Relaxed structures: C2/m AlNbO4(001) on Pnnm OsAs2(010)

3 cells of AlNbO4(001) on 4 of OsAs2(010), with [1-30] along [102]; the film is strained by +0.0% and −3.9% in the plane and +1.4% along its normal. The learned potential PET-MAD placed the film on the substrate, for up to three pairs of terminations. DFT then relaxed up to 6 Å on each side of the interface, with the rest of the substrate held and the rest of the film rigid, and the same atoms of each slab alone.

The interface (18 Al, 64 As, 18 Nb, 72 O and 32 Os atoms), relaxed in r2SCAN+rVV10:
204
Lattice="6.0548 5.4111 0 -6.0548 5.4111 0 0 0 57.6" pbc="T T F"
As -3.029 4.473 7.163
As -0.002 4.473 7.163
As 3.026 4.473 7.163
As -0.002 9.884 7.163
Os -1.517 2.79 8.179
Os 1.51 2.79 8.179
Os -1.517 8.201 8.179
Os 1.51 8.201 8.179
As 0.002 0.958 8.863
As -3.026 6.369 8.863
As 0.002 6.369 8.863
As 3.029 6.369 8.863
As -1.511 3.623 10.351
As 1.516 3.623 10.351
As -1.511 9.034 10.351
As 1.516 9.034 10.351
Os 0.001 0.006 11.158
Os -3.027 5.418 11.158
Os 0.001 5.418 11.158
Os 3.028 5.418 11.158
As -1.513 1.75 11.994
As 1.515 1.75 11.994
As -1.513 7.161 11.994
As 1.515 7.161 11.994
As -3.027 4.488 13.417
As 0 4.488 13.417
As 3.027 4.488 13.417
As 0 9.899 13.417
Os -1.514 2.705 14.246
Os 1.514 2.705 14.246
Os -1.514 8.117 14.246
Os 1.514 8.117 14.246
As 0 0.923 15.075
As -3.027 6.334 15.075
As 0 6.334 15.075
As 3.027 6.334 15.075
As -1.514 3.629 16.516
As 1.514 3.629 16.516
As -1.514 9.04 16.516
As 1.514 9.04 16.516
Os 0 0 17.345
Os -3.027 5.411 17.345
Os 0 5.411 17.345
Os 3.027 5.411 17.345
As -1.514 1.782 18.173
As 1.514 1.782 18.173
As -1.514 7.193 18.173
As 1.514 7.193 18.173
As -3.027 4.488 19.614
As 0 4.488 19.614
As 3.027 4.488 19.614
As 0 9.899 19.614
Os -1.514 2.705 20.443
Os 1.514 2.705 20.443
Os -1.514 8.117 20.443
Os 1.514 8.117 20.443
As 0 0.923 21.272
As -3.027 6.334 21.272
As 0 6.334 21.272
As 3.027 6.334 21.272
As -1.514 3.629 22.712
As 1.514 3.629 22.712
As -1.514 9.04 22.712
As 1.514 9.04 22.712
Os 0 0 23.541
Os -3.027 5.411 23.541
Os 0 5.411 23.541
Os 3.027 5.411 23.541
As -1.514 1.782 24.37
As 1.514 1.782 24.37
As -1.514 7.193 24.37
As 1.514 7.193 24.37
As -3.03 4.475 25.808
As 0.001 4.468 25.803
As 3.026 4.466 25.804
As -0.005 9.879 25.804
Os -1.519 2.712 26.629
Os 1.511 2.7 26.639
Os -1.517 8.111 26.64
Os 1.513 8.121 26.631
As -0.007 0.924 27.45
As 0.001 6.333 27.45
As 3.024 6.333 27.444
As -3.031 6.337 27.469
As 1.509 3.625 28.94
As -1.522 3.651 28.924
As -1.52 9.035 28.942
As 1.509 9.059 28.925
Os -0.014 0.068 29.608
Os -3.035 5.497 29.641
Os 0.003 5.477 29.609
Os 3.018 5.474 29.599
As -1.538 1.768 30.6
As 1.478 1.771 30.645
As -1.49 7.184 30.644
As 1.52 7.183 30.604
O -3.016 3.938 33.247
O 3.043 5.674 33.285
O -0.783 5.707 33.43
O -2.992 7.535 33.418
O -0.764 9.331 33.409
O 0.76 3.906 33.47
O -5.284 5.722 33.513
O -0.837 2.106 33.567
Al -1.247 3.911 33.705
Al 4.819 5.708 33.713
Al -1.201 7.525 33.663
O 0.785 7.515 33.667
Nb 1.317 2.115 33.976
Nb 1.331 5.689 33.99
Nb 1.339 9.339 33.988
O -1.35 3.963 35.503
O 4.715 5.653 35.508
O -1.281 7.527 35.489
O 1.431 2.119 35.773
O 1.484 5.645 35.777
O 1.5 9.372 35.775
Nb -1.169 3.916 37.284
Nb 4.887 5.705 37.288
Nb -1.163 7.518 37.27
O -0.599 2.105 37.498
O -0.579 5.717 37.526
O -0.574 9.317 37.531
Al 1.349 2.104 37.624
Al 1.353 5.704 37.634
Al 1.356 9.322 37.632
O 0.997 7.513 37.843
O -2.906 3.903 37.93
O 0.978 3.903 37.867
O -5.073 5.715 37.862
O 3.147 5.696 37.928
O -2.908 7.508 37.906
O -0.97 3.931 39.6
O 5.084 5.735 39.6
O -0.97 7.539 39.6
O 1.206 2.101 39.653
O 1.206 5.708 39.653
O 1.206 9.316 39.653
Al 0.831 3.906 39.869
Al -5.224 5.71 39.869
Al 0.831 7.514 39.869
O 2.773 3.892 40.032
O -3.281 5.696 40.032
O 2.773 7.5 40.032
Nb -2.697 3.892 40.273
Nb 3.358 5.696 40.273
Nb -2.697 7.5 40.273
O 0.664 3.918 41.707
O -5.391 5.722 41.707
O 0.664 7.526 41.707
O -2.549 3.891 42.061
O 3.506 5.694 42.061
O -2.549 7.498 42.061
Nb 0.816 3.919 43.493
Nb -5.239 5.723 43.493
Nb 0.816 7.527 43.493
O 1.395 2.115 43.737
O 1.395 5.722 43.737
O 1.395 9.33 43.737
Al -2.712 3.9 43.899
Al 3.343 5.704 43.899
Al -2.712 7.507 43.899
O 2.963 3.906 44.111
O -3.092 5.709 44.111
O 2.963 7.513 44.111
O -0.91 3.872 44.168
O 5.145 5.676 44.168
O -0.91 7.479 44.168
O -2.87 3.903 45.901
O 1.024 3.913 45.855
O -5.031 5.717 45.855
O 3.185 5.707 45.901
O -2.87 7.511 45.901
O 1.024 7.521 45.855
Al 2.82 3.902 46.133
Al -3.235 5.706 46.133
Al 2.82 7.51 46.133
O -1.296 2.096 46.247
O -1.296 5.703 46.247
O -1.296 9.311 46.247
Nb -0.714 3.901 46.487
Nb 5.341 5.704 46.487
Nb -0.714 7.508 46.487
O 2.706 3.898 47.991
O -3.349 5.702 47.991
O 2.706 7.505 47.991
O -0.564 3.902 48.27
O 5.49 5.705 48.27
O -0.564 7.509 48.27
Nb 2.846 3.9 49.781
Nb -3.209 5.704 49.781
Nb 2.846 7.507 49.781
Al -0.645 3.899 50.07
Al 5.41 5.703 50.07
Al -0.645 7.507 50.07
O -1.078 2.096 50.321
O -2.663 3.9 50.252
O -1.078 5.703 50.321
O 3.392 5.703 50.252
O -2.663 7.507 50.252
O -1.078 9.31 50.321
O 1.132 3.898 50.452
O -4.922 5.702 50.452
O 1.132 7.505 50.452

The strained slab of C2/m AlNbO4(001) alone (18 Al, 18 Nb and 72 O atoms), relaxed in r2SCAN+rVV10:
108
Lattice="6.0548 5.4111 0 -6.0548 5.4111 0 0 0 30.24" pbc="T T F"
O -3.033 3.909 6.552
O 3.022 5.713 6.551
O -3.032 7.517 6.552
O -0.82 2.106 6.686
O 0.761 3.909 6.748
O -5.294 5.713 6.748
O -0.82 5.713 6.687
O 0.761 7.516 6.748
O -0.82 9.321 6.687
Al -1.251 3.909 6.93
Al 4.804 5.713 6.93
Al -1.251 7.517 6.93
Nb 1.308 2.105 7.22
Nb 1.307 5.713 7.22
Nb 1.307 9.32 7.22
O -1.328 3.91 8.736
O 4.727 5.713 8.736
O -1.328 7.517 8.736
O 1.45 2.105 9.012
O 1.449 5.712 9.012
O 1.449 9.32 9.012
Nb -1.18 3.909 10.518
Nb 4.875 5.713 10.518
Nb -1.18 7.517 10.518
O -0.6 2.106 10.76
O -0.6 5.713 10.76
O -0.599 9.321 10.76
Al 1.338 2.103 10.866
Al 1.338 5.71 10.866
Al 1.338 9.318 10.866
O 0.972 3.907 11.096
O -5.083 5.71 11.096
O 0.972 7.514 11.096
O -2.922 3.899 11.157
O 3.133 5.703 11.157
O -2.922 7.506 11.157
O -0.986 3.932 12.838
O 5.069 5.735 12.838
O -0.986 7.539 12.838
O 1.191 2.102 12.89
O 1.191 5.709 12.89
O 1.191 9.316 12.89
Al 0.816 3.907 13.106
Al -5.239 5.711 13.106
Al 0.816 7.514 13.106
O 2.758 3.893 13.269
O -3.297 5.697 13.269
O 2.758 7.5 13.269
Nb -2.712 3.893 13.511
Nb 3.343 5.696 13.511
Nb -2.712 7.5 13.511
O 0.648 3.919 14.944
O -5.406 5.722 14.944
O 0.648 7.526 14.944
O -2.564 3.891 15.298
O 3.49 5.695 15.298
O -2.564 7.499 15.298
Nb 0.801 3.92 16.73
Nb -5.254 5.724 16.73
Nb 0.801 7.527 16.73
O 1.379 2.116 16.974
O 1.379 5.723 16.974
O 1.379 9.33 16.974
Al -2.728 3.9 17.137
Al 3.327 5.704 17.137
Al -2.728 7.508 17.137
O 2.948 3.906 17.348
O -3.107 5.71 17.348
O 2.948 7.513 17.348
O -0.925 3.873 17.405
O 5.129 5.676 17.405
O -0.925 7.48 17.405
O -2.886 3.904 19.139
O 1.009 3.914 19.092
O -5.046 5.717 19.092
O 3.169 5.707 19.139
O -2.886 7.511 19.139
O 1.009 7.521 19.092
Al 2.805 3.903 19.37
Al -3.25 5.707 19.37
Al 2.805 7.51 19.37
O -1.311 2.096 19.484
O -1.311 5.704 19.484
O -1.311 9.311 19.484
Nb -0.729 3.901 19.724
Nb 5.326 5.705 19.724
Nb -0.729 7.508 19.724
O 2.69 3.899 21.228
O -3.365 5.702 21.228
O 2.69 7.506 21.228
O -0.58 3.902 21.508
O 5.475 5.706 21.508
O -0.58 7.509 21.508
Nb 2.831 3.901 23.018
Nb -3.224 5.704 23.018
Nb 2.831 7.508 23.018
Al -0.66 3.9 23.308
Al 5.394 5.704 23.308
Al -0.66 7.507 23.308
O -2.678 3.9 23.489
O 3.377 5.704 23.489
O -2.678 7.508 23.489
O -1.093 2.096 23.558
O -1.093 5.704 23.558
O -1.093 9.311 23.558
O 1.117 3.899 23.689
O -4.938 5.702 23.689
O 1.117 7.506 23.689
